Relaxed surfaces of C15Nb12Ta6S6Li (P-31m)

Miller indices refer to the conventional cell with roughly a = 5.5 Å, c = 19.8 Å. A slab's termination, or an adsorbate's site, needn't be the most stable one. Unless it was free, the lattice is the bulk crystal's, which may come from another functional.

A (0001) slab (30 C, 2 Li, 24 Nb, 12 S and 12 Ta atoms), relaxed in r2SCAN:
80
Lattice="5.5158 0 0 0 9.5537 0 0 0 34.6507" pbc="T T F"
Li 0.001 0 7.845
S 3.647 0 9.24
S 0.926 1.623 9.244
S 0.926 7.931 9.244
S 3.681 3.194 9.255
S 0.923 4.777 9.258
S 3.681 6.36 9.255
Nb 1.831 0 10.91
Nb 4.59 1.598 10.909
Nb 1.844 3.192 10.91
Nb 4.6 4.777 10.909
Nb 1.844 6.362 10.91
Nb 4.59 7.956 10.909
C 3.668 0 12.197
C 0.918 1.591 12.2
C 3.678 3.182 12.207
C 0.925 4.777 12.21
C 3.678 6.372 12.207
C 0.918 7.963 12.2
Ta 5.507 0 13.416
Ta 2.754 1.592 13.421
Ta 0.005 3.184 13.418
Ta 2.768 4.777 13.423
Ta 0.005 6.37 13.418
Ta 2.754 7.962 13.421
C 1.835 0 14.716
C 4.595 1.592 14.717
C 1.838 3.184 14.718
C 4.598 4.777 14.719
C 1.838 6.369 14.718
C 4.595 7.962 14.717
Nb 3.677 0 16.089
Nb 0.919 1.591 16.088
Nb 3.678 3.183 16.088
Nb 0.92 4.777 16.087
Nb 3.678 6.37 16.088
Nb 0.919 7.963 16.088
C 5.514 0 17.326
C 2.757 1.592 17.325
C 0.001 3.185 17.325
C 2.759 4.777 17.325
C 0.001 6.369 17.325
C 2.757 7.961 17.325
Nb 1.838 0 18.564
Nb 4.596 1.593 18.563
Nb 1.839 3.186 18.563
Nb 4.596 4.777 18.562
Nb 1.839 6.368 18.563
Nb 4.596 7.96 18.563
C 3.675 0 19.932
C 0.919 1.593 19.932
C 3.679 3.185 19.934
C 0.923 4.777 19.935
C 3.679 6.369 19.934
C 0.919 7.961 19.932
Ta 5.506 0 21.228
Ta 2.753 1.593 21.233
Ta 0.004 3.185 21.23
Ta 2.767 4.777 21.235
Ta 0.004 6.369 21.23
Ta 2.753 7.961 21.233
C 1.833 0 22.44
C 4.596 1.595 22.443
C 4.596 7.959 22.443
C 1.84 3.186 22.451
C 4.605 4.777 22.454
C 1.84 6.367 22.451
Nb 3.674 0 23.741
Nb 0.914 1.585 23.741
Nb 3.684 3.179 23.742
Nb 0.927 4.777 23.741
Nb 3.684 6.375 23.742
Nb 0.914 7.969 23.741
S 1.835 0 25.393
S 4.593 1.583 25.396
S 1.832 3.154 25.407
S 4.627 4.777 25.411
S 1.832 6.399 25.407
S 4.593 7.971 25.396
Li 2.757 4.777 26.806

A (2-1-13) slab (75 C, 5 Li, 60 Nb, 30 S and 30 Ta atoms), relaxed in r2SCAN with the first 83 atoms held:
200
Lattice="9.5537 0 0 4.7768 21.4137 0 0 0 28.5994" pbc="T T F"
C 4.777 19.283 11.756
C 7.961 19.283 11.756
C 11.146 19.283 11.756
S 4.777 10.415 12.026
S 7.96 10.414 12.029
S 11.148 10.414 12.029
Nb 6.369 17.788 12.126
Nb 9.554 17.787 12.127
Nb 12.739 17.788 12.126
C 4.777 16.167 12.445
C 7.961 16.167 12.444
C 11.146 16.167 12.444
Nb 3.183 4.496 12.539
Nb 6.37 4.496 12.539
Nb 9.554 4.496 12.537
Ta 6.369 14.614 12.79
Ta 9.554 14.613 12.79
Ta 12.738 14.614 12.79
C 1.592 2.947 12.887
C 4.777 2.948 12.886
C 7.962 2.947 12.887
Li 4.777 8.043 13.028
C 4.777 13.138 13.17
C 7.962 13.139 13.169
C 11.145 13.139 13.169
Ta 3.185 1.472 13.265
Ta 6.369 1.472 13.265
Ta 9.554 1.473 13.266
Nb 3.183 11.59 13.516
Nb 6.37 11.59 13.516
Nb 9.554 11.589 13.518
C 6.369 21.332 13.611
C 9.554 21.332 13.611
C 12.738 21.332 13.611
Nb 4.777 19.712 13.929
Nb 7.962 19.712 13.93
Nb 11.145 19.712 13.93
S 1.594 5.672 14.027
S 4.777 5.671 14.03
S 7.96 5.672 14.027
C 6.369 18.217 14.3
C 9.554 18.217 14.3
C 12.738 18.217 14.3
S 3.183 9.348 14.572
S 6.371 9.348 14.572
S 9.554 9.349 14.57
Nb 4.777 16.722 14.671
Nb 7.962 16.722 14.67
Nb 11.145 16.722 14.67
C 6.369 15.102 14.988
C 9.554 15.102 14.988
C 12.738 15.102 14.988
Nb 1.593 3.43 15.083
Nb 4.777 3.431 15.081
Nb 7.96 3.43 15.083
Ta 4.777 13.547 15.334
Ta 7.961 13.549 15.334
Ta 11.146 13.549 15.334
C 3.185 1.882 15.431
C 6.368 1.882 15.431
C 9.554 1.882 15.43
Li 9.554 6.977 15.572
C 3.185 12.073 15.712
C 6.368 12.073 15.712
C 9.554 12.073 15.714
Ta 1.592 0.406 15.809
Ta 4.777 0.407 15.809
Ta 7.961 0.406 15.809
Nb 4.777 10.524 16.062
Nb 7.96 10.525 16.06
Nb 11.147 10.525 16.06
C 4.777 20.267 16.155
C 7.961 20.266 16.155
C 11.146 20.266 16.155
Nb 6.369 18.646 16.473
Nb 9.554 18.647 16.472
Nb 12.739 18.646 16.473
S 3.183 4.606 16.571
S 6.371 4.606 16.571
S 9.554 4.605 16.573
C 4.777 17.151 16.843
C 7.961 17.151 16.843
C 11.146 17.151 16.843
Nb 3.192 6.15 7.41
Nb 6.362 6.15 7.41
Nb 9.554 6.137 7.403
C 1.594 4.77 7.674
C 4.777 4.768 7.669
C 7.959 4.77 7.674
Ta 3.184 3.358 8.329
Ta 6.369 3.358 8.329
Ta 9.554 3.356 8.328
S 4.777 7.678 8.478
S 7.971 7.689 8.467
S 11.137 7.689 8.467
C 1.592 1.874 8.563
C 4.777 1.874 8.56
C 7.961 1.874 8.563
Nb 3.185 0.375 9.046
Nb 6.369 0.375 9.046
Nb 9.554 0.374 9.045
C 6.369 20.264 9.173
C 9.554 20.264 9.172
C 12.738 20.264 9.173
S 3.184 11.736 9.301
S 6.369 11.736 9.301
S 9.554 11.669 9.293
Nb 4.777 18.797 9.721
Nb 7.962 18.797 9.72
Nb 11.145 18.797 9.72
Nb 1.591 5.537 9.87
Nb 4.777 5.533 9.867
Nb 7.963 5.537 9.87
C 6.37 17.205 9.895
C 9.554 17.203 9.892
C 12.737 17.205 9.895
Li 9.554 9.397 10.202
C 3.183 3.958 10.312
C 6.371 3.958 10.312
C 9.554 3.959 10.31
Ta 4.777 15.759 10.409
Ta 7.961 15.763 10.409
Ta 11.146 15.763 10.409
C 3.187 14.267 10.612
C 6.367 14.267 10.612
C 9.554 14.253 10.602
Ta 1.593 2.461 10.782
Ta 4.777 2.459 10.781
Ta 7.961 2.461 10.782
Nb 4.777 12.683 10.853
Nb 7.957 12.686 10.852
Nb 11.151 12.686 10.852
C 3.184 0.934 11.08
C 6.37 0.934 11.08
C 9.554 0.934 11.078
S 3.187 6.722 11.348
S 6.366 6.722 11.348
S 9.554 6.729 11.341
Nb 6.37 20.761 11.445
Nb 9.554 20.762 11.445
Nb 12.738 20.761 11.445
Nb 6.37 15.674 17.153
Nb 9.554 15.673 17.155
Nb 12.737 15.674 17.153
S 4.777 8.289 17.264
S 7.964 8.296 17.257
S 11.143 8.296 17.257
C 4.777 14.088 17.521
C 7.961 14.088 17.52
C 11.146 14.088 17.52
Nb 3.184 2.332 17.735
Nb 6.369 2.332 17.735
Nb 9.554 2.301 17.737
Ta 3.183 12.559 17.817
Ta 6.37 12.559 17.817
Ta 9.554 12.562 17.817
C 1.592 0.76 17.991
C 4.777 0.769 17.994
C 7.962 0.76 17.991
Ta 4.777 20.665 18.193
Ta 7.962 20.674 18.19
Ta 11.146 20.674 18.19
C 4.777 11.06 18.29
C 7.96 11.062 18.289
C 11.147 11.062 18.289
Li 4.777 5.644 18.37
Nb 3.186 9.485 18.732
Nb 6.367 9.485 18.732
Nb 9.554 9.493 18.733
C 6.37 19.232 18.707
C 9.554 19.233 18.706
C 12.738 19.232 18.707
Nb 4.777 17.636 18.879
Nb 7.962 17.639 18.879
Nb 11.145 17.639 18.879
Li 9.554 5.099 19.045
S 1.59 3.31 19.311
S 7.964 3.31 19.311
S 4.777 3.363 19.287
C 6.369 16.171 19.427
C 9.554 16.172 19.427
C 12.738 16.171 19.427
Nb 4.777 14.647 19.554
Nb 7.962 14.648 19.554
Nb 11.146 14.648 19.554
C 3.184 13.148 20.036
C 6.369 13.148 20.036
C 9.554 13.148 20.041
S 3.196 7.333 20.148
S 6.357 7.333 20.148
S 9.554 7.338 20.152
Ta 4.777 11.667 20.271
Ta 7.962 11.666 20.272
Ta 11.145 11.666 20.272
C 9.554 10.249 20.929
C 3.183 10.257 20.927
C 6.37 10.257 20.927
Nb 4.777 8.888 21.208
Nb 7.953 8.881 21.201
Nb 11.154 8.881 21.201

A (2-1-12) slab (60 C, 4 Li, 48 Nb, 24 S and 24 Ta atoms), relaxed in r2SCAN with the first 74 atoms held:
160
Lattice="9.5537 0 0 0 20.5065 0 0 0 28.2746" pbc="T T F"
C 0 1.522 11.739
C 3.184 1.522 11.74
C 6.369 1.522 11.74
Ta 0 15.26 11.758
Ta 3.185 15.261 11.759
Ta 6.369 15.261 11.759
C 1.592 13.843 12.317
C 4.777 13.843 12.318
C 7.962 13.843 12.317
Nb 1.592 20.46 12.256
Nb 4.777 20.46 12.256
Nb 7.962 20.46 12.256
Nb 0 5.19 12.763
Nb 3.183 5.189 12.764
Nb 6.37 5.189 12.764
Li 4.777 8.77 12.809
C 0 19.023 12.809
C 3.185 19.023 12.809
C 6.369 19.023 12.809
Nb 0 12.35 12.856
Nb 3.183 12.35 12.854
Nb 6.37 12.35 12.854
C 1.592 3.696 13.302
C 4.777 3.696 13.3
C 7.962 3.696 13.302
Nb 1.592 17.585 13.362
Nb 4.777 17.585 13.363
Nb 7.962 17.585 13.362
Ta 0 2.28 13.86
Ta 3.185 2.278 13.86
Ta 6.369 2.278 13.86
C 0 16.017 13.879
C 3.184 16.017 13.879
C 6.369 16.017 13.879
S 1.594 6.541 14.095
S 4.777 6.54 14.098
S 7.96 6.541 14.095
S 0 10.257 14.177
S 3.183 10.257 14.18
S 6.371 10.257 14.18
C 1.593 0.78 14.396
C 4.777 0.78 14.396
C 7.961 0.78 14.396
Ta 1.592 14.519 14.415
Ta 4.777 14.518 14.414
Ta 7.961 14.519 14.415
Nb 0 19.719 14.912
Nb 3.185 19.718 14.913
Nb 6.369 19.718 14.913
C 0 13.101 14.974
C 3.185 13.102 14.973
C 6.368 13.102 14.973
Nb 1.593 4.447 15.421
Nb 4.777 4.448 15.419
Nb 7.96 4.447 15.421
Li 0 8.028 15.465
Nb 1.593 11.608 15.51
Nb 4.777 11.608 15.512
Nb 7.96 11.608 15.51
C 1.592 18.281 15.465
C 4.777 18.281 15.465
C 7.961 18.281 15.465
C 0 2.954 15.957
C 3.185 2.954 15.958
C 6.368 2.954 15.958
Nb 0 16.843 16.019
Nb 3.185 16.844 16.018
Nb 6.369 16.844 16.018
Ta 1.592 1.537 16.516
Ta 4.777 1.538 16.516
Ta 7.961 1.537 16.516
C 1.593 15.275 16.535
C 4.777 15.275 16.535
C 7.961 15.275 16.535
Nb 0 6.165 7.432
Nb 3.185 6.165 7.432
Nb 6.369 6.165 7.432
C 1.592 4.836 7.878
C 4.777 4.836 7.88
C 7.961 4.836 7.878
S 1.592 7.823 8.286
S 4.777 7.821 8.285
S 7.962 7.823 8.286
Ta 0 3.53 8.711
Ta 3.185 3.528 8.712
Ta 6.369 3.528 8.712
C 1.593 2.083 9.127
C 4.777 2.083 9.127
C 7.961 2.083 9.127
Nb 0 0.677 9.797
Nb 3.185 0.674 9.797
Nb 6.369 0.674 9.797
Nb 1.603 5.887 9.956
Nb 4.777 5.888 9.963
Nb 7.951 5.887 9.956
C 1.593 19.656 10.125
C 4.777 19.656 10.123
C 7.961 19.656 10.125
C 0 4.388 10.597
C 3.186 4.385 10.601
C 6.368 4.385 10.601
Nb 0 18.268 10.834
Nb 3.185 18.268 10.833
Nb 6.369 18.268 10.833
C 1.593 16.682 11.166
C 4.777 16.682 11.166
C 7.961 16.682 11.166
Ta 1.59 2.966 11.265
Ta 4.777 2.966 11.266
Ta 7.963 2.966 11.265
S 0 7.217 11.279
S 3.187 7.25 11.285
S 6.367 7.25 11.285
S 1.602 11.2 11.378
S 7.952 11.2 11.378
S 4.777 11.09 11.476
Li 0 9.525 11.74
Li 4.777 7.272 16.535
S 0 5.707 16.798
S 3.175 5.598 16.897
S 6.379 5.598 16.897
S 1.59 9.547 16.989
S 7.963 9.547 16.989
S 4.777 9.581 16.996
Ta 0 13.831 17.009
Ta 3.186 13.831 17.01
Ta 6.367 13.831 17.01
C 0 0.115 17.108
C 3.184 0.115 17.109
C 6.37 0.115 17.109
Nb 1.592 19.036 17.441
Nb 4.777 19.036 17.441
Nb 7.961 19.036 17.441
C 1.591 12.413 17.674
C 4.777 12.41 17.678
C 7.963 12.413 17.674
C 0 17.648 18.152
C 3.184 17.647 18.15
C 6.369 17.647 18.15
Nb 0 10.91 18.311
Nb 3.174 10.911 18.319
Nb 6.38 10.911 18.319
Nb 1.592 16.123 18.477
Nb 4.777 16.121 18.477
Nb 7.961 16.123 18.477
C 0 14.714 19.148
C 3.184 14.714 19.148
C 6.369 14.714 19.148
Ta 1.592 13.27 19.563
Ta 4.777 13.267 19.563
Ta 7.962 13.27 19.563
S 0 8.976 19.989
S 3.185 8.974 19.989
S 6.369 8.974 19.989
C 0 11.961 20.395
C 3.184 11.962 20.397
C 6.369 11.962 20.397
Nb 1.592 10.633 20.843
Nb 4.777 10.633 20.843
Nb 7.962 10.633 20.843

A (2-1-11) slab (60 C, 4 Li, 48 Nb, 24 S and 24 Ta atoms), relaxed in r2SCAN with the first 93 atoms held:
160
Lattice="9.5537 0 0 4.7768 19.9424 0 0 0 30.4272" pbc="T T F"
Nb 4.777 18.21 11.857
Nb 7.962 18.21 11.856
Nb 11.145 18.21 11.856
C 3.184 2.074 12.388
C 6.369 2.074 12.388
C 9.554 2.074 12.387
Li 4.777 9.399 12.482
C 6.369 16.725 12.577
C 9.554 16.724 12.577
C 12.738 16.725 12.577
Nb 3.183 5.844 12.915
Nb 6.37 5.844 12.915
Nb 9.554 5.845 12.913
Nb 1.592 0.588 13.109
Nb 4.777 0.588 13.108
Nb 7.962 0.588 13.109
Ta 4.777 15.31 13.308
Ta 7.961 15.311 13.308
Ta 11.146 15.311 13.308
C 1.592 4.436 13.646
C 4.777 4.436 13.645
C 7.962 4.436 13.646
S 3.183 11.055 13.643
S 6.371 11.055 13.643
S 9.554 11.056 13.64
C 4.777 19.18 13.848
C 7.961 19.18 13.848
C 11.146 19.18 13.848
C 6.368 13.981 14.05
C 12.739 13.981 14.05
S 4.777 7.361 14.056
S 7.96 7.361 14.053
S 11.148 7.361 14.053
C 9.554 13.981 14.051
Ta 3.185 3.106 14.388
Ta 6.369 3.106 14.388
Ta 9.554 3.107 14.388
Nb 6.369 17.829 14.587
Nb 9.554 17.828 14.588
Nb 12.739 17.829 14.587
Nb 4.777 12.572 14.783
Nb 7.96 12.572 14.781
Nb 11.147 12.572 14.781
C 1.593 1.692 15.119
C 4.777 1.692 15.119
C 7.961 1.692 15.119
Li 9.554 9.018 15.214
C 4.777 16.343 15.309
C 7.961 16.343 15.308
C 11.146 16.343 15.308
Nb 1.593 5.463 15.646
Nb 4.777 5.463 15.644
Nb 7.96 5.463 15.646
Nb 3.185 0.207 15.84
Nb 6.369 0.207 15.84
Nb 9.554 0.207 15.839
Ta 6.369 14.93 16.039
Ta 9.554 14.928 16.039
Ta 12.738 14.93 16.039
C 3.185 4.055 16.377
C 6.368 4.055 16.377
C 9.554 4.055 16.376
S 4.777 10.674 16.371
S 7.96 10.674 16.374
S 11.148 10.674 16.374
C 6.369 18.798 16.579
C 9.554 18.798 16.579
C 12.738 18.798 16.579
S 3.183 6.98 16.785
S 6.371 6.98 16.785
S 9.554 6.98 16.787
C 4.777 13.599 16.782
C 7.962 13.599 16.781
C 11.145 13.599 16.781
Ta 1.592 2.724 17.12
Ta 4.777 2.726 17.12
Ta 7.961 2.724 17.12
Nb 4.777 17.447 17.319
Nb 7.962 17.447 17.319
Nb 11.145 17.447 17.319
Nb 3.183 12.191 17.513
Nb 6.37 12.191 17.513
Nb 9.554 12.191 17.514
C 3.184 1.311 17.851
C 6.369 1.311 17.851
C 9.554 1.311 17.85
Li 4.777 8.636 17.945
C 6.369 15.962 18.04
C 9.554 15.962 18.04
C 12.738 15.962 18.04
Nb 6.369 19.768 18.571
Nb 9.554 19.768 18.571
Nb 12.739 19.768 18.571
Nb 3.184 6.145 7.507
Nb 6.369 6.145 7.507
Nb 9.554 6.149 7.515
C 1.594 4.89 8.121
C 4.777 4.886 8.115
C 7.96 4.89 8.121
S 4.777 7.897 8.147
S 7.96 7.904 8.138
S 11.148 7.904 8.138
Ta 3.184 3.697 9.119
Ta 6.37 3.697 9.119
Ta 9.554 3.695 9.116
C 1.592 2.32 9.708
C 4.777 2.32 9.708
C 7.961 2.32 9.708
Nb 4.777 6.185 10.049
Nb 1.587 6.196 10.055
Nb 7.967 6.196 10.055
Nb 3.185 1.019 10.56
Nb 6.369 1.019 10.56
Nb 9.554 1.02 10.559
C 3.182 4.777 10.883
C 6.371 4.777 10.883
C 9.554 4.774 10.879
C 6.369 19.478 11.033
C 9.554 19.477 11.031
C 12.738 19.478 11.033
S 3.189 7.704 11.193
S 6.365 7.704 11.193
S 9.554 7.697 11.195
Ta 1.594 3.459 11.727
Ta 4.777 3.459 11.727
Ta 7.96 3.459 11.727
Ta 4.777 14.58 18.702
Ta 7.962 14.581 18.701
Ta 11.146 14.581 18.701
S 3.191 10.327 19.239
S 6.363 10.327 19.239
S 9.554 10.331 19.207
C 4.777 18.503 19.398
C 7.961 18.502 19.397
C 11.146 18.502 19.397
C 3.181 13.256 19.547
C 6.372 13.256 19.547
C 9.554 13.253 19.551
Nb 6.369 17.019 19.868
Nb 9.554 17.018 19.867
Nb 12.738 17.019 19.868
Nb 7.957 11.849 20.372
Nb 11.15 11.849 20.372
Nb 4.777 11.851 20.375
C 4.777 15.717 20.72
C 7.961 15.715 20.721
C 11.146 15.715 20.721
Li 9.554 8.897 21.004
Ta 6.37 14.343 21.31
Ta 9.554 14.343 21.312
Ta 12.737 14.343 21.31
S 4.777 10.138 22.291
S 7.952 10.115 22.335
S 11.155 10.115 22.335
C 7.96 13.14 22.302
C 11.147 13.14 22.302
C 4.777 13.154 22.309
Nb 3.2 11.894 22.925
Nb 6.354 11.894 22.925
Nb 9.554 11.904 22.927
